Relaxed surfaces of Li2PbCl6 (P312)

Miller indices refer to the conventional cell with roughly a = 6.3 Å, c = 5.8 Å. A slab's termination, or an adsorbate's site, needn't be the most stable one. Unless it was free, the lattice is the bulk crystal's, which may come from another functional.

A (2-1-12) slab (30 Cl, 10 Li and 5 Pb atoms), relaxed in r2SCAN+rVV10 with the first 25 atoms held:
45
Lattice="8.588 0 0 0 10.946 0 0 0 27.9471" pbc="T T F"
Cl 6.087 1.79 11.519
Cl 6.12 5.533 11.489
Pb 7.875 0 11.834
Li 7.875 7.297 11.834
Li 3.581 9.122 11.834
Cl 1.075 1.79 12.149
Cl 1.042 5.533 12.179
Cl 0.999 9.096 12.219
Cl 3.794 0.06 13.629
Cl 3.838 3.623 13.589
Cl 3.762 7.263 13.659
Li 5.55 1.824 13.974
Li 1.256 3.649 13.974
Pb 5.55 5.473 13.974
Cl 7.305 0.06 14.318
Cl 7.338 7.263 14.288
Cl 7.261 3.623 14.358
Cl 1.513 9.096 15.728
Cl 1.436 1.79 15.798
Cl 1.469 5.533 15.768
Pb 3.224 0 16.113
Li 3.224 7.297 16.113
Li 7.518 9.122 16.113
Cl 5.012 1.79 16.428
Cl 4.98 5.533 16.458
Cl 2.13 5.682 7.11
Cl 8.396 3.807 9.268
Cl 8.578 0.143 9.422
Cl 8.379 7.31 9.435
Pb 1.688 5.692 9.492
Li 1.37 2.144 9.698
Cl 3.197 3.692 9.956
Cl 3.434 7.449 10.047
Cl 6.119 9.161 11.36
Li 7.783 3.806 11.527
Li 3.316 3.806 16.42
Cl 4.98 9.161 16.587
Cl 7.666 7.449 17.9
Cl 7.903 3.692 17.991
Li 1.141 2.144 18.249
Cl 2.521 0.143 18.526
Pb 0.823 5.692 18.455
Cl 2.72 7.31 18.512
Cl 2.704 3.807 18.679
Cl 0.381 5.682 20.837

A (2-1-12) slab (48 Cl, 16 Li and 8 Pb atoms), relaxed in r2SCAN+rVV10 with the first 24 atoms held:
72
Lattice="8.588 0 0 0 10.946 0 0 0 34.3658" pbc="T T F"
Cl 7.305 0.06 14.318
Cl 7.338 7.263 14.288
Cl 7.261 3.623 14.358
Cl 1.513 9.096 15.728
Cl 1.436 1.79 15.798
Cl 1.469 5.533 15.768
Pb 3.224 0 16.113
Li 3.224 7.297 16.113
Li 7.518 9.122 16.113
Cl 5.012 1.79 16.428
Cl 4.98 5.533 16.458
Cl 4.936 9.096 16.498
Cl 7.732 0.06 17.908
Cl 7.775 3.623 17.868
Cl 7.699 7.263 17.938
Li 0.899 1.824 18.253
Li 5.193 3.649 18.253
Pb 0.899 5.473 18.253
Cl 2.654 0.06 18.598
Cl 2.611 3.623 18.638
Cl 2.687 7.263 18.568
Cl 5.406 5.533 20.047
Cl 5.45 9.096 20.007
Cl 5.374 1.79 20.077
Cl 2.127 5.644 7.039
Cl 8.393 3.761 9.24
Cl 0.091 0.097 9.447
Pb 1.685 5.616 9.418
Cl 8.406 7.276 9.407
Li 1.389 2.13 9.787
Cl 3.22 3.653 9.896
Cl 3.42 7.364 10.04
Cl 6.136 9.108 11.341
Cl 6.135 1.784 11.479
Cl 6.081 5.493 11.529
Li 7.802 3.728 11.567
Li 7.941 7.231 11.769
Pb 7.875 10.898 11.816
Li 3.581 8.853 11.944
Cl 0.986 5.401 12.114
Cl 0.997 1.911 12.207
Cl 1.001 9.087 12.289
Cl 3.786 0.035 13.621
Cl 3.864 3.607 13.571
Cl 3.691 7.218 13.706
Li 5.545 1.788 13.951
Li 1.424 3.751 14.016
Pb 5.543 5.489 13.988
Li 2.699 9.224 20.35
Pb 7.168 0.016 20.378
Li 7.167 7.261 20.415
Cl 0.432 1.745 20.66
Cl 0.338 5.508 20.745
Cl 0.259 9.08 20.795
Cl 3.122 3.614 22.077
Cl 3.126 7.384 22.159
Cl 3.137 10.874 22.252
Li 0.542 3.38 22.421
Li 4.771 1.758 22.597
Pb 4.836 5.425 22.55
Cl 6.631 0.02 22.837
Li 4.909 9.201 22.799
Cl 6.576 7.257 22.887
Cl 6.575 3.635 23.025
Cl 0.704 1.891 24.326
Cl 0.903 9.126 24.47
Li 2.734 7.603 24.579
Pb 2.438 0.143 24.948
Cl 4.032 5.57 24.919
Cl 4.305 1.803 24.959
Cl 4.319 9.234 25.126
Cl 1.997 0.171 27.327
